Relaxed structures: Fm-3m BaO(100) on Pnma YScO3(001)

6 cells of BaO(100) on 2 of YScO3(001), with [011] along [010]; the film is strained by +1.1% and −2.3% in the plane and +0.6% along its normal. The learned potential PET-MAD placed the film on the substrate, for up to three pairs of terminations. DFT then relaxed up to 6 Å on each side of the interface, with the rest of the substrate held and the rest of the film rigid, and the same atoms of each slab alone.

The interface (42 Ba, 126 O, 28 Sc and 28 Y atoms), relaxed in r2SCAN+rVV10:
224
Lattice="0 7.8883 0 -11.4296 0 0 0 0 50.4" pbc="T T F"
O -9.337 0.181 6.646
O -3.622 0.181 6.646
O -9.34 3.762 6.643
O -3.625 3.762 6.643
O -11.103 5.915 6.912
O -5.389 5.915 6.912
Y -8.353 1.974 7.383
Y -2.638 1.974 7.383
Sc -11.206 3.983 7.427
Sc -5.491 3.983 7.427
Y -8.82 5.918 7.415
Y -3.105 5.918 7.415
Sc -11.205 7.848 7.433
Sc -5.49 7.848 7.433
O -6.083 1.972 7.679
O -0.369 1.972 7.679
O -7.368 4.486 8.499
O -1.653 4.486 8.499
O -7.363 7.343 8.502
O -1.648 7.343 8.502
O -10.348 4.363 9.19
O -4.633 4.363 9.19
O -10.343 7.458 9.19
O -4.629 7.458 9.19
O -8.898 1.971 9.458
O -3.183 1.971 9.458
Y -6.072 5.912 9.968
Y -0.357 5.912 9.968
Sc -8.53 3.961 10.134
Sc -2.815 3.961 10.134
Sc -8.528 7.87 10.135
Sc -2.813 7.87 10.135
Y -11.048 1.973 10.245
Y -5.333 1.973 10.245
O -8.233 5.916 10.836
O -2.518 5.916 10.836
O -6.818 0.572 11.174
O -1.103 0.572 11.174
O -6.818 3.376 11.174
O -1.103 3.376 11.174
O -9.674 0.532 11.807
O -3.959 0.532 11.807
O -9.674 3.413 11.807
O -3.959 3.413 11.807
O -11.104 5.916 12.13
O -5.389 5.916 12.13
Y -8.208 1.972 12.73
Y -2.494 1.972 12.73
Sc -5.715 0 12.832
Sc 0 0 12.832
Sc -5.715 3.944 12.832
Sc 0 3.944 12.832
Y -8.936 5.916 12.935
Y -3.221 5.916 12.935
O -6.041 1.972 13.534
O -0.326 1.972 13.534
O -7.471 4.476 13.857
O -1.756 4.476 13.857
O -7.471 7.357 13.857
O -1.756 7.357 13.857
O -10.328 4.476 14.515
O -4.613 4.476 14.515
O -10.328 7.357 14.515
O -4.613 7.357 14.515
O -8.898 1.972 14.838
O -3.183 1.972 14.838
Y -6.079 5.916 15.438
Y -0.364 5.916 15.438
Sc -8.572 0 15.541
Sc -2.857 0 15.541
Sc -8.572 3.944 15.541
Sc -2.857 3.944 15.541
Y -11.066 1.972 15.643
Y -5.351 1.972 15.643
O -8.246 5.916 16.243
O -2.531 5.916 16.243
O -6.816 0.532 16.566
O -1.102 0.532 16.566
O -6.816 3.413 16.566
O -1.102 3.413 16.566
O -9.674 0.532 17.224
O -3.959 0.532 17.224
O -9.674 3.413 17.224
O -3.959 3.413 17.224
O -11.104 5.916 17.547
O -5.389 5.916 17.547
Y -8.208 1.972 18.146
Y -2.494 1.972 18.146
Sc -5.715 0 18.249
Sc 0 0 18.249
Sc -5.715 3.944 18.249
Sc 0 3.944 18.249
Y -8.936 5.916 18.352
Y -3.221 5.916 18.352
O -6.041 1.972 18.951
O -0.326 1.972 18.951
O -7.471 4.476 19.274
O -1.756 4.476 19.274
O -7.471 7.357 19.274
O -1.756 7.357 19.274
O -4.58 4.531 19.88
O -10.302 7.306 19.906
O -4.584 7.336 19.889
O -10.345 4.388 19.963
O -3.221 1.988 20.249
O -8.86 1.974 20.293
Y -6.147 5.929 20.783
Y -0.374 5.877 20.777
Sc -2.914 0.019 20.933
Sc -2.905 3.943 20.922
Sc -8.612 0.007 21.014
Sc -8.551 3.923 21.01
Y -5.361 1.962 21.076
Y -11.033 2.118 21.091
O -8.283 5.905 21.646
O -2.546 5.942 21.575
O -6.656 0.245 21.747
O -6.631 3.697 21.763
O -1.162 0.676 21.937
O -1.134 3.492 22.002
O -9.77 0.61 22.634
O -4.014 0.564 22.645
O -3.997 3.424 22.638
O -9.697 3.515 22.724
O -11.263 5.994 22.916
Sc -0.151 0.053 23.49
Y -2.411 2.031 23.491
O -5.225 5.916 23.512
Sc -5.945 0.019 23.55
Sc -5.9 3.894 23.567
Y -2.998 5.851 23.65
Sc -0.086 4.069 23.777
Y -8.914 5.704 23.794
O -6.227 1.943 24.126
Y -8.616 1.902 24.216
O -0.124 1.997 24.321
O -7.769 7.507 24.47
O -2.062 4.055 24.607
O -7.62 4.167 24.596
O -1.926 7.577 24.559
O -10.45 5.065 25.318
O -8.99 1.725 26.387
Ba -0.065 7.167 26.801
Ba -11.209 3.114 26.899
Ba -6.984 3.376 27.013
Ba -7.204 7.448 27.012
Ba -3.506 7.513 27.043
Ba -3.332 3.61 27.056
O -5.359 5.477 27.279
O -5.484 1.328 27.367
O -1.711 1.484 27.379
O -1.712 5.512 27.468
O -10.968 7.353 29.596
Ba -9.163 1.456 29.825
O -7.354 3.467 29.809
Ba -1.545 1.436 29.889
Ba -5.318 1.504 29.919
O -10.979 3.412 29.854
O -3.45 3.458 29.89
Ba -1.532 5.396 29.929
Ba -5.325 5.465 29.857
O -7.373 7.363 29.877
O -3.47 7.426 29.949
Ba -9.175 5.392 29.985
O -9.17 1.468 32.664
O -5.36 1.468 32.664
O -1.55 1.468 32.664
Ba -11.075 3.44 32.664
Ba -7.265 3.44 32.664
Ba -3.455 3.44 32.664
O -9.17 5.412 32.664
O -5.36 5.412 32.664
O -1.55 5.412 32.664
Ba -11.075 7.384 32.664
Ba -7.265 7.384 32.664
Ba -3.455 7.384 32.664
Ba -9.17 1.468 35.439
Ba -5.36 1.468 35.439
Ba -1.55 1.468 35.439
O -11.075 3.44 35.439
O -7.265 3.44 35.439
O -3.455 3.44 35.439
Ba -9.17 5.412 35.439
Ba -5.36 5.412 35.439
Ba -1.55 5.412 35.439
O -11.075 7.384 35.439
O -7.265 7.384 35.439
O -3.455 7.384 35.439
O -9.17 1.468 38.213
O -5.36 1.468 38.213
O -1.55 1.468 38.213
Ba -11.075 3.44 38.213
Ba -7.265 3.44 38.213
Ba -3.455 3.44 38.213
O -9.17 5.412 38.213
O -5.36 5.412 38.213
O -1.55 5.412 38.213
Ba -11.075 7.384 38.213
Ba -7.265 7.384 38.213
Ba -3.455 7.384 38.213
Ba -9.166 1.471 41.003
Ba -5.356 1.471 41.003
Ba -1.546 1.471 41.003
Ba -9.166 5.415 41.003
Ba -5.356 5.415 41.003
Ba -1.546 5.415 41.003
O -11.081 3.442 41.064
O -7.271 3.442 41.064
O -3.461 3.442 41.064
O -11.081 7.386 41.064
O -7.271 7.386 41.064
O -3.461 7.386 41.064
O -9.174 1.459 43.601
O -5.364 1.459 43.601
O -1.554 1.459 43.601
O -9.174 5.404 43.601
O -5.364 5.404 43.601
O -1.554 5.404 43.601
Ba -11.074 3.438 43.746
Ba -7.264 3.438 43.746
Ba -3.455 3.438 43.746
Ba -11.074 7.382 43.746
Ba -7.264 7.382 43.746
Ba -3.455 7.382 43.746

The strained slab of Fm-3m BaO(100) alone (42 Ba and 42 O atoms), relaxed in r2SCAN+rVV10:
84
Lattice="0 7.8883 0 -11.4296 0 0 0 0 30.24" pbc="T T F"
Ba -11.079 3.443 6.819
Ba -7.27 3.443 6.819
Ba -3.46 3.443 6.819
Ba -11.079 7.387 6.819
Ba -7.27 7.387 6.819
Ba -3.46 7.387 6.819
O -9.176 1.469 6.962
O -5.366 1.469 6.962
O -1.556 1.469 6.962
O -9.176 5.413 6.962
O -5.366 5.413 6.962
O -1.556 5.413 6.962
O -11.08 3.443 9.476
O -7.27 3.443 9.476
O -3.46 3.443 9.476
O -11.08 7.387 9.476
O -7.27 7.387 9.476
O -3.46 7.387 9.476
Ba -9.174 1.47 9.56
Ba -5.364 1.47 9.56
Ba -1.554 1.47 9.56
Ba -9.174 5.414 9.56
Ba -5.364 5.414 9.56
Ba -1.554 5.414 9.56
O -9.173 1.471 12.345
O -5.363 1.471 12.345
O -1.554 1.471 12.345
Ba -11.078 3.443 12.345
Ba -7.268 3.443 12.345
Ba -3.458 3.443 12.345
O -9.173 5.415 12.345
O -5.363 5.415 12.345
O -1.554 5.415 12.345
Ba -11.078 7.387 12.345
Ba -7.268 7.387 12.345
Ba -3.458 7.387 12.345
Ba -9.173 1.471 15.12
Ba -5.363 1.471 15.12
Ba -1.554 1.471 15.12
O -11.078 3.443 15.12
O -7.268 3.443 15.12
O -3.458 3.443 15.12
Ba -9.173 5.415 15.12
Ba -5.363 5.415 15.12
Ba -1.554 5.415 15.12
O -11.078 7.387 15.12
O -7.268 7.387 15.12
O -3.458 7.387 15.12
O -9.173 1.471 17.895
O -5.363 1.471 17.895
O -1.554 1.471 17.895
Ba -11.078 3.443 17.895
Ba -7.268 3.443 17.895
Ba -3.458 3.443 17.895
O -9.173 5.415 17.895
O -5.363 5.415 17.895
O -1.554 5.415 17.895
Ba -11.078 7.387 17.895
Ba -7.268 7.387 17.895
Ba -3.458 7.387 17.895
Ba -9.17 1.474 20.684
Ba -5.36 1.474 20.684
Ba -1.55 1.474 20.684
O -11.084 3.446 20.745
O -7.274 3.446 20.745
O -3.464 3.446 20.745
Ba -9.17 5.418 20.684
Ba -5.36 5.418 20.684
Ba -1.55 5.418 20.684
O -11.084 7.39 20.745
O -7.274 7.39 20.745
O -3.464 7.39 20.745
O -9.177 1.463 23.282
O -5.368 1.463 23.282
O -1.558 1.463 23.282
O -9.177 5.407 23.282
O -5.368 5.407 23.282
O -1.558 5.407 23.282
Ba -11.078 3.441 23.427
Ba -7.268 3.441 23.427
Ba -3.458 3.441 23.427
Ba -11.078 7.386 23.427
Ba -7.268 7.386 23.427
Ba -3.458 7.386 23.427
